Relaxed crystal structures

Rb2PdBr4 (P4/mmm), relaxed in PBE:
{"group": "P4/mmm", "cell": {"a": 7.715, "c": 4.672}, "sites": [["Rb", "2e", 0, 0.5, 0.5], ["Pd", "1a", 0, 0, 0], ["Br", "4j", 0.2268, 0.2268, 0]]}

Rb2PdTe2 (Immm), relaxed in PBE:
{"group": "Immm", "cell": {"a": 10.9, "b": 8.18, "c": 4.102}, "sites": [["Rb", "4f", 0.1994, 0.5, 0], ["Pd", "2a", 0, 0, 0], ["Te", "4h", 0, 0.2122, 0.5]]}

Rb3PdH3 (P4/mmm), relaxed in PBE:
{"group": "P4/mmm", "cell": {"a": 5.423, "c": 6.186}, "sites": [["Rb", "2f", 0, 0.5, 0], ["Rb", "1b", 0, 0, 0.5], ["Pd", "1d", 0.5, 0.5, 0.5], ["H", "1a", 0, 0, 0], ["H", "2h", 0.5, 0.5, 0.2289]]}

Cs3RbPdI2 (R-3m), relaxed in PBE:
{"group": "R-3m", "cell": {"a": 10.936, "c": 26.386}, "sites": [["Cs", "18h", 0.1717, 0.8283, 0.0798], ["Rb", "6c", 0, 0, 0.2456], ["Pd", "6c", 0, 0, 0.3699], ["I", "3a", 0, 0, 0], ["I", "9d", 0.5, 0, 0.5]]}

Cs5RbPdTe2 (I-4m2), relaxed in PBE:
{"group": "I-4m2", "cell": {"a": 6.214, "c": 26.397}, "sites": [["Pd", "2a", 0, 0, 0], ["Te", "4e", 0, 0, 0.3336], ["Cs", "4f", 0, 0.5, 0.0803], ["Cs", "4f", 0, 0.5, 0.9203], ["Rb", "2c", 0, 0.5, 0.25], ["Cs", "2d", 0, 0.5, 0.75]]}

Cs8Te3 (Pm-3m), relaxed in PBE:
{"group": "Pm-3m", "cell": {"a": 9.119}, "sites": [["Cs", "8g", 0.2557, 0.2557, 0.2557], ["Te", "3c", 0, 0.5, 0.5]]}

Cs6RbPdTe2 (P-1), relaxed in PBE:
{"group": "P-1", "cell": {"a": 10.943, "b": 10.844, "c": 10.864, "alpha": 99.89, "beta": 100.14, "gamma": 99.58}, "sites": [["Pd", "2i", 0.1407, 0.5679, 0.2854], ["Te", "2i", 0.2865, 0.145, 0.5747], ["Te", "2i", 0.5709, 0.2798, 0.1415], ["Rb", "2i", 0.6644, 0.962, 0.1146], ["Cs", "2i", 0.2514, 0.2576, 0.255], ["Cs", "2i", 0.1086, 0.6633, 0.9629], ["Cs", "2i", 0.9632, 0.1213, 0.6717], ["Cs", "2i", 0.388, 0.8157, 0.527], ["Cs", "2i", 0.5442, 0.3978, 0.821], ["Cs", "2i", 0.8285, 0.5303, 0.3974]]}

Cs6RbPdTe2 (P1), relaxed in PBE:
{"group": "P1", "cell": {"a": 10.884, "b": 10.869, "c": 10.85, "alpha": 99.35, "beta": 99.58, "gamma": 99.45}, "sites": [["Pd", "1a", 0.1429, 0.5714, 0.2857], ["Pd", "1a", 0.2806, 0.1437, 0.5643], ["Te", "1a", 0.4304, 0.7174, 0.853], ["Te", "1a", 0.5669, 0.2784, 0.1402], ["Te", "1a", 0.7097, 0.8545, 0.4252], ["Te", "1a", 0.8541, 0.435, 0.7121], ["Rb", "1a", 0.6618, 0.959, 0.11], ["Rb", "1a", 0.7377, 0.7445, 0.7379], ["Cs", "1a", 0.2499, 0.2558, 0.2608], ["Cs", "1a", 0.3265, 0.0397, 0.8748], ["Cs", "1a", 0.1099, 0.6703, 0.9667], ["Cs", "1a", 0.8903, 0.3308, 0.0382], ["Cs", "1a", 0.9661, 0.1159, 0.6574], ["Cs", "1a", 0.0379, 0.8842, 0.3296], ["Cs", "1a", 0.3821, 0.8227, 0.5247], ["Cs", "1a", 0.5952, 0.1766, 0.4678], ["Cs", "1a", 0.5269, 0.3897, 0.814], ["Cs", "1a", 0.4548, 0.6015, 0.1788], ["Cs", "1a", 0.8261, 0.5332, 0.3856], ["Cs", "1a", 0.1794, 0.4669, 0.5972]]}

Cs6RbPdTe2 (C2), relaxed in PBE:
{"group": "C2", "cell": {"a": 19.926, "b": 8.875, "c": 13.99, "beta": 98.55}, "sites": [["Te", "4c", 0.2165, 0.5044, 0.1429], ["Te", "4c", 0.4297, -0.003, 0.2882], ["Pd", "4c", 0.1439, -0.0044, 0.4314], ["Rb", "4c", 0.1496, 0.2675, 0.9238], ["Cs", "4c", 0.1417, 0.7532, 0.9258], ["Cs", "4c", 0.0754, 0.25, 0.2209], ["Cs", "4c", 0.0782, 0.7485, 0.2304], ["Cs", "4c", 0.2857, 0.2467, 0.3633], ["Cs", "4c", 0.2879, 0.7478, 0.3668], ["Cs", "2b", 0, 0.2323, 0.5], ["Cs", "2b", 0, 0.7602, 0.5]]}

Rb2PdI2Br4 (I4/mmm), relaxed in PBE:
{"group": "I4/mmm", "cell": {"a": 8.518, "c": 9.023}, "sites": [["Rb", "4d", 0, 0.5, 0.25], ["Pd", "2a", 0, 0, 0], ["Br", "8h", 0.2055, 0.2055, 0], ["I", "4e", 0, 0, 0.34]]}
